Relaxed structures from a DFT study of SiH2Cl adsorbed on Si-terminated ZrSi2(021) (axes c < a < b)

They can include metastable forms and reference structures, such as a clean host or a free molecule. Learned potentials proposed many of the starting structures, and made any amorphous part.

A slab (ClH2Si37Zr18), relaxed in rev-vdW-DF2 with the first 30 atoms held:
58
Lattice="9.9472 0 0 -3.7619 9.2084 0 0 0 25" pbc="T T F"
Si 2.498 0.55 6
Si 4.559 3.619 6
Si 6.621 6.689 6
Si 7.399 1.712 6.352
Si -0.487 4.781 6.352
Si 1.575 7.851 6.352
Zr 9.669 0.187 7.045
Zr 1.783 3.256 7.045
Zr 3.845 6.326 7.045
Zr 4.782 1.242 7.301
Zr 6.844 4.311 7.301
Zr -1.041 7.381 7.301
Si -0.833 2.787 7.994
Si 1.229 5.856 7.994
Si 3.291 8.926 7.994
Si 2.007 0.879 8.345
Si 4.068 3.949 8.345
Si 6.13 7.018 8.345
Si 5.917 2.707 9.291
Si -1.969 5.777 9.291
Si 0.093 8.846 9.291
Si 8.756 0.8 9.642
Si 0.871 3.869 9.642
Si 2.932 6.939 9.642
Zr 3.141 2.345 10.335
Zr 5.202 5.414 10.335
Zr -2.683 8.484 10.335
Zr 6.14 0.33 10.591
Zr 8.202 3.4 10.591
Zr 0.316 6.469 10.591
Si 0.507 1.888 11.279
Si 2.578 4.961 11.274
Si 4.631 8.017 11.277
Si -0.395 9.175 11.641
Si 5.411 3.058 11.66
Si -2.485 6.113 11.66
Si 7.244 1.822 12.585
Si -0.647 4.883 12.582
Si 1.42 7.955 12.591
Si 2.277 2.953 13.014
Si 4.331 5.995 13
Si -3.575 9.054 13.019
Zr 4.596 1.386 13.622
Zr -1.247 7.501 13.622
Zr 6.632 4.455 13.651
Zr -0.405 2.501 13.869
Zr 1.677 5.556 13.864
Zr 3.737 8.622 13.868
Si 1.941 0.93 14.395
Si 3.902 4.086 14.55
Si 5.939 7.112 14.541
Si 7.015 1.945 14.922
Si -0.85 5.054 14.917
Si 1.203 8.099 14.928
H -0.289 2.481 16.006
Si 0.999 1.685 16.376
H 1.803 2.647 17.177
Cl 0.286 0.204 17.636

A slab (ClH2Si37Zr18), relaxed in rev-vdW-DF2 with the first 30 atoms held:
58
Lattice="9.9472 0 0 -3.7619 9.2084 0 0 0 25" pbc="T T F"
Si 2.498 0.55 6
Si 4.559 3.619 6
Si 6.621 6.689 6
Si 7.399 1.712 6.352
Si -0.487 4.781 6.352
Si 1.575 7.851 6.352
Zr 9.669 0.187 7.045
Zr 1.783 3.256 7.045
Zr 3.845 6.326 7.045
Zr 4.782 1.242 7.301
Zr 6.844 4.311 7.301
Zr -1.041 7.381 7.301
Si -0.833 2.787 7.994
Si 1.229 5.856 7.994
Si 3.291 8.926 7.994
Si 2.007 0.879 8.345
Si 4.068 3.949 8.345
Si 6.13 7.018 8.345
Si 5.917 2.707 9.291
Si -1.969 5.777 9.291
Si 0.093 8.846 9.291
Si 8.756 0.8 9.642
Si 0.871 3.869 9.642
Si 2.932 6.939 9.642
Zr 3.141 2.345 10.335
Zr 5.202 5.414 10.335
Zr -2.683 8.484 10.335
Zr 6.14 0.33 10.591
Zr 8.202 3.4 10.591
Zr 0.316 6.469 10.591
Si 0.504 1.889 11.309
Si 2.576 4.963 11.273
Si 4.627 8.016 11.273
Si -0.395 9.174 11.631
Si 5.417 3.058 11.654
Si -2.483 6.107 11.655
Si 7.255 1.823 12.58
Si -0.644 4.872 12.58
Si 1.418 7.956 12.591
Si 2.278 2.965 13.022
Si 4.338 5.995 13.008
Si -3.584 9.048 13.022
Zr 4.595 1.385 13.593
Zr 6.635 4.452 13.648
Zr -1.244 7.5 13.593
Zr -0.404 2.499 13.933
Zr 1.68 5.56 13.866
Zr 3.735 8.62 13.866
Si 1.938 0.926 14.337
Si 3.905 4.084 14.552
Si 5.943 7.118 14.552
Si 6.993 1.941 14.908
Si -0.853 5.071 14.908
Si 1.189 8.11 14.928
Si 1.65 1.124 16.625
Cl -0.11 2.306 16.873
H 2.728 1.873 17.334
H -2.397 9.054 17.341

A slab (ClH2Si37Zr18), relaxed in rev-vdW-DF2 with the first 30 atoms held:
58
Lattice="9.9472 0 0 -3.7619 9.2084 0 0 0 25" pbc="T T F"
Si 2.498 0.55 6
Si 4.559 3.619 6
Si 6.621 6.689 6
Si 7.399 1.712 6.352
Si -0.487 4.781 6.352
Si 1.575 7.851 6.352
Zr 9.669 0.187 7.045
Zr 1.783 3.256 7.045
Zr 3.845 6.326 7.045
Zr 4.782 1.242 7.301
Zr 6.844 4.311 7.301
Zr -1.041 7.381 7.301
Si -0.833 2.787 7.994
Si 1.229 5.856 7.994
Si 3.291 8.926 7.994
Si 2.007 0.879 8.345
Si 4.068 3.949 8.345
Si 6.13 7.018 8.345
Si 5.917 2.707 9.291
Si -1.969 5.777 9.291
Si 0.093 8.846 9.291
Si 8.756 0.8 9.642
Si 0.871 3.869 9.642
Si 2.932 6.939 9.642
Zr 3.141 2.345 10.335
Zr 5.202 5.414 10.335
Zr -2.683 8.484 10.335
Zr 6.14 0.33 10.591
Zr 8.202 3.4 10.591
Zr 0.316 6.469 10.591
Si 0.504 1.889 11.309
Si 2.576 4.963 11.273
Si 4.627 8.016 11.273
Si -0.395 9.174 11.631
Si 5.416 3.058 11.654
Si -2.483 6.107 11.654
Si 7.255 1.823 12.581
Si -0.644 4.873 12.581
Si 1.418 7.956 12.591
Si 2.277 2.966 13.023
Si 4.338 5.995 13.009
Si -3.584 9.048 13.022
Zr 4.595 1.385 13.593
Zr 6.635 4.452 13.648
Zr -1.244 7.5 13.592
Zr -0.405 2.499 13.933
Zr 1.68 5.561 13.866
Zr 3.735 8.62 13.866
Si 1.937 0.925 14.337
Si 3.905 4.084 14.552
Si 5.943 7.119 14.552
Si 6.992 1.941 14.908
Si -0.853 5.071 14.908
Si 1.189 8.11 14.928
Si 1.64 1.113 16.625
Cl -0.113 2.304 16.875
H 2.718 1.852 17.346
H -2.416 9.038 17.327

A slab (ClH2Si37Zr18), relaxed in rev-vdW-DF2 with the first 30 atoms held:
58
Lattice="9.9472 0 0 -3.7619 9.2084 0 0 0 25" pbc="T T F"
Si 2.498 0.55 6
Si 4.559 3.619 6
Si 6.621 6.689 6
Si 7.399 1.712 6.352
Si -0.487 4.781 6.352
Si 1.575 7.851 6.352
Zr 9.669 0.187 7.045
Zr 1.783 3.256 7.045
Zr 3.845 6.326 7.045
Zr 4.782 1.242 7.301
Zr 6.844 4.311 7.301
Zr -1.041 7.381 7.301
Si -0.833 2.787 7.994
Si 1.229 5.856 7.994
Si 3.291 8.926 7.994
Si 2.007 0.879 8.345
Si 4.068 3.949 8.345
Si 6.13 7.018 8.345
Si 5.917 2.707 9.291
Si -1.969 5.777 9.291
Si 0.093 8.846 9.291
Si 8.756 0.8 9.642
Si 0.871 3.869 9.642
Si 2.932 6.939 9.642
Zr 3.141 2.345 10.335
Zr 5.202 5.414 10.335
Zr -2.683 8.484 10.335
Zr 6.14 0.33 10.591
Zr 8.202 3.4 10.591
Zr 0.316 6.469 10.591
Si 0.509 1.879 11.265
Si 2.574 4.945 11.294
Si 4.632 8.028 11.267
Si 3.33 0.001 11.678
Si 5.398 3.04 11.663
Si -2.485 6.133 11.658
Si 7.216 1.829 12.598
Si -0.658 4.901 12.577
Si 1.387 7.986 12.594
Si 2.243 2.92 13.007
Si 4.35 6.07 12.979
Si -3.586 9.063 12.962
Zr 6.637 4.467 13.617
Zr -1.276 7.536 13.65
Zr 4.56 1.387 13.734
Zr 1.648 5.58 13.83
Zr -0.388 2.493 13.851
Zr 3.728 8.634 13.861
Si 3.888 4.098 14.401
Si 1.744 0.936 14.511
Si 5.954 7.161 14.538
Si 7.062 1.985 14.936
Si -0.848 5.03 14.913
Si 1.213 8.08 14.938
H 4.448 1.432 15.871
Si 4.131 2.892 16.351
H 5.295 3.241 17.211
Cl 2.495 2.645 17.614

A slab (ClH2Si37Zr18), relaxed in rev-vdW-DF2 with the first 30 atoms held:
58
Lattice="9.9472 0 0 -3.7619 9.2084 0 0 0 25" pbc="T T F"
Si 2.498 0.55 6
Si 4.559 3.619 6
Si 6.621 6.689 6
Si 7.399 1.712 6.352
Si -0.487 4.781 6.352
Si 1.575 7.851 6.352
Zr 9.669 0.187 7.045
Zr 1.783 3.256 7.045
Zr 3.845 6.326 7.045
Zr 4.782 1.242 7.301
Zr 6.844 4.311 7.301
Zr -1.041 7.381 7.301
Si -0.833 2.787 7.994
Si 1.229 5.856 7.994
Si 3.291 8.926 7.994
Si 2.007 0.879 8.345
Si 4.068 3.949 8.345
Si 6.13 7.018 8.345
Si 5.917 2.707 9.291
Si -1.969 5.777 9.291
Si 0.093 8.846 9.291
Si 8.756 0.8 9.642
Si 0.871 3.869 9.642
Si 2.932 6.939 9.642
Zr 3.141 2.345 10.335
Zr 5.202 5.414 10.335
Zr -2.683 8.484 10.335
Zr 6.14 0.33 10.591
Zr 8.202 3.4 10.591
Zr 0.316 6.469 10.591
Si 0.51 1.883 11.268
Si 2.575 4.953 11.27
Si 4.627 8.019 11.297
Si -2.477 6.134 11.646
Si -0.418 9.178 11.648
Si 5.413 3.041 11.666
Si 7.263 1.8 12.632
Si -0.659 4.898 12.595
Si 1.418 7.961 12.593
Si 2.259 2.957 12.987
Si 4.291 6.007 12.991
Si -3.586 9.085 13.009
Zr 4.513 1.371 13.626
Zr 6.61 4.515 13.594
Zr -1.266 7.531 13.637
Zr -0.377 2.496 13.859
Zr 1.655 5.563 13.858
Zr 3.732 8.612 13.922
Si 1.887 0.993 14.429
Si 5.982 7.081 14.417
Si 3.861 4.087 14.536
Si -0.861 5.034 14.94
Si 1.182 8.093 14.931
Si 6.72 2.171 14.96
H -0.031 1.713 15.771
Si 8.43 1.694 16.374
Cl 4.444 8.836 16.828
H 8.536 2.406 17.677
